Relaxed structures: C2/m Nb2Se(001) on Im-3m W(110)

3 cells of Nb2Se(001) on 10 of W(110), with [1-10] along [3-31]; the film is strained by +2.7% and −4.5% in the plane and +1.2% along its normal. The learned potential PET-MAD placed the film on the substrate, for up to three pairs of terminations. DFT then relaxed up to 6 Å on each side of the interface, with the rest of the substrate held and the rest of the film rigid, and the same atoms of each slab alone.

The interface (48 Nb, 24 Se and 60 W atoms), relaxed in r2SCAN+rVV10:
132
Lattice="-4.5594 5.1584 0 -9.1188 -5.1584 0 0 0 43.2" pbc="T T F"
W -8.206 -3.866 6.76
W -11.854 -1.287 6.76
W -9.118 -1.287 6.76
W -6.382 -1.287 6.76
W -3.647 -1.287 6.76
W -10.03 1.292 6.76
W -7.294 1.292 6.76
W -4.559 1.292 6.76
W -1.823 1.292 6.76
W -5.47 3.871 6.76
W -9.118 -5.157 8.911
W -10.03 -2.578 8.911
W -7.294 -2.578 8.911
W -4.558 -2.578 8.911
W -10.941 0.001 8.911
W -8.206 0.001 8.911
W -5.47 0.001 8.911
W -2.734 0.001 8.911
W -6.382 2.58 8.911
W -3.646 2.58 8.911
W -8.207 -3.869 11.139
W -11.854 -1.29 11.139
W -9.119 -1.29 11.139
W -6.383 -1.29 11.139
W -3.647 -1.29 11.139
W -10.031 1.29 11.139
W -7.295 1.29 11.139
W -4.559 1.29 11.139
W -1.824 1.29 11.139
W -5.471 3.869 11.139
W -9.118 -5.15 13.378
W -10.029 -2.579 13.385
W -7.295 -2.583 13.378
W -10.941 -0.008 13.38
W -8.208 -0.007 13.376
W -5.468 0 13.364
W -2.733 0.007 13.372
W -9.12 2.574 13.363
W -6.381 2.579 13.362
W -3.641 2.584 13.38
W -8.19 -3.871 15.637
W -11.862 -1.288 15.641
W -9.103 -1.3 15.64
W -6.371 -1.3 15.608
W -3.643 -1.268 15.572
W -10.033 1.281 15.606
W -7.295 1.265 15.569
W -4.558 1.289 15.606
W -1.83 1.316 15.641
W -5.468 3.872 15.591
W -4.517 -2.552 17.728
W -6.391 2.543 17.692
W -10.055 -2.581 17.827
W -8.161 0.01 17.791
W -5.466 0.013 17.796
W -2.759 0.003 17.803
W -4.589 5.14 17.801
W -7.271 -2.599 17.885
W -10.887 -0.02 17.852
W -3.704 2.609 17.922
Se -4.219 -0.983 20.062
Se -1.157 1.008 20.106
Nb -9.581 1.552 20.116
Nb -6.144 3.601 20.084
Nb -12.411 0.039 20.193
Se -7.297 -2.464 20.44
Se -6.992 0.96 20.447
Se -3.856 2.531 20.602
Se -10.03 -0.93 20.691
Nb -5.954 -1.117 22.306
Nb -2.954 0.585 22.308
Nb -9.048 -2.867 22.368
Nb -7.985 2.854 22.458
Nb -4.95 4.568 22.501
Nb -8.489 0.046 22.621
Nb -11.026 1.083 22.555
Nb -5.493 1.748 22.583
Nb -11.59 -1.719 22.683
Nb -7.472 -2.044 24.633
Nb -4.423 -0.334 24.63
Nb -1.401 1.376 24.651
Nb -12.559 0.307 24.801
Nb -9.52 2.026 24.801
Nb -6.48 3.746 24.801
Nb -9.987 -0.854 24.995
Nb -6.948 0.865 24.995
Nb -3.908 2.585 24.995
Se -9.03 -2.904 26.614
Se -5.99 -1.185 26.614
Se -2.95 0.535 26.614
Se -11.782 -1.183 27.037
Se -8.742 0.536 27.037
Se -5.703 2.256 27.037
Nb -11.178 1.399 27.211
Nb -8.139 3.119 27.211
Nb -5.099 4.838 27.211
Nb -12.203 -0.321 29.491
Nb -9.163 1.399 29.491
Nb -6.123 3.118 29.491
Se -7.041 -2.896 29.663
Se -4.001 -1.176 29.663
Se -0.961 0.543 29.663
Se -9.792 -1.175 30.083
Se -6.753 0.545 30.083
Se -3.713 2.264 30.083
Nb -8.832 -3.224 31.708
Nb -5.793 -1.505 31.708
Nb -2.753 0.215 31.708
Nb -10.819 0.772 31.898
Nb -7.78 2.492 31.898
Nb -4.74 4.211 31.898
Nb -11.341 -2.016 32.07
Nb -8.302 -0.296 32.07
Nb -5.262 1.423 32.07
Nb -7.31 -2.367 34.056
Nb -4.271 -0.648 34.056
Nb -1.231 1.072 34.056
Nb -12.364 -0.039 34.228
Nb -9.325 1.681 34.228
Nb -6.285 3.4 34.228
Nb -9.789 -1.251 34.427
Nb -6.75 0.468 34.427
Nb -3.71 2.188 34.427
Se -8.866 -3.233 36.114
Se -5.826 -1.514 36.114
Se -2.786 0.206 36.114
Nb -10.982 1.061 36.294
Nb -7.943 2.781 36.294
Nb -4.903 4.5 36.294
Se -11.585 -1.506 36.514
Se -8.546 0.213 36.514
Se -5.506 1.933 36.514

The strained slab of C2/m Nb2Se(001) alone (48 Nb and 24 Se atoms), relaxed in r2SCAN+rVV10:
72
Lattice="-4.5594 5.1584 0 -9.1188 -5.1584 0 0 0 30.24" pbc="T T F"
Se -7.251 -2.591 6.937
Se -4.211 -0.872 6.937
Se -1.171 0.848 6.937
Nb -12.424 0.022 7.185
Nb -9.384 1.742 7.185
Nb -6.345 3.461 7.185
Se -9.98 -0.845 7.359
Se -6.94 0.874 7.359
Se -3.901 2.594 7.359
Nb -9.056 -2.83 9.058
Nb -6.016 -1.11 9.058
Nb -2.977 0.609 9.058
Nb -11.03 1.124 9.256
Nb -7.99 2.843 9.256
Nb -4.95 4.562 9.256
Nb -11.555 -1.701 9.401
Nb -8.515 0.019 9.401
Nb -5.476 1.738 9.401
Nb -7.459 -2.069 11.4
Nb -4.419 -0.35 11.4
Nb -1.38 1.37 11.4
Nb -12.548 0.292 11.568
Nb -9.508 2.011 11.568
Nb -6.469 3.731 11.568
Nb -9.976 -0.869 11.762
Nb -6.936 0.851 11.762
Nb -3.897 2.57 11.762
Se -9.018 -2.919 13.382
Se -5.979 -1.2 13.382
Se -2.939 0.52 13.382
Se -11.771 -1.198 13.804
Se -8.731 0.521 13.804
Se -5.691 2.241 13.804
Nb -11.167 1.385 13.978
Nb -8.127 3.104 13.978
Nb -5.088 4.823 13.978
Nb -12.191 -0.336 16.258
Nb -9.152 1.384 16.258
Nb -6.112 3.103 16.258
Se -7.029 -2.911 16.431
Se -3.99 -1.191 16.431
Se -0.95 0.528 16.431
Se -9.781 -1.19 16.85
Se -6.741 0.53 16.85
Se -3.702 2.249 16.85
Nb -8.821 -3.239 18.475
Nb -5.782 -1.52 18.475
Nb -2.742 0.2 18.475
Nb -10.808 0.757 18.666
Nb -7.769 2.477 18.666
Nb -4.729 4.196 18.666
Nb -11.33 -2.03 18.837
Nb -8.29 -0.311 18.837
Nb -5.251 1.408 18.837
Nb -7.299 -2.382 20.824
Nb -4.259 -0.663 20.824
Nb -1.22 1.057 20.824
Nb -12.353 -0.054 20.996
Nb -9.313 1.666 20.996
Nb -6.274 3.385 20.996
Nb -9.778 -1.266 21.195
Nb -6.738 0.453 21.195
Nb -3.699 2.173 21.195
Se -8.854 -3.248 22.882
Se -5.814 -1.529 22.882
Se -2.775 0.191 22.882
Nb -10.971 1.047 23.061
Nb -7.931 2.766 23.061
Nb -4.892 4.485 23.061
Se -11.574 -1.521 23.281
Se -8.534 0.199 23.281
Se -5.495 1.918 23.281
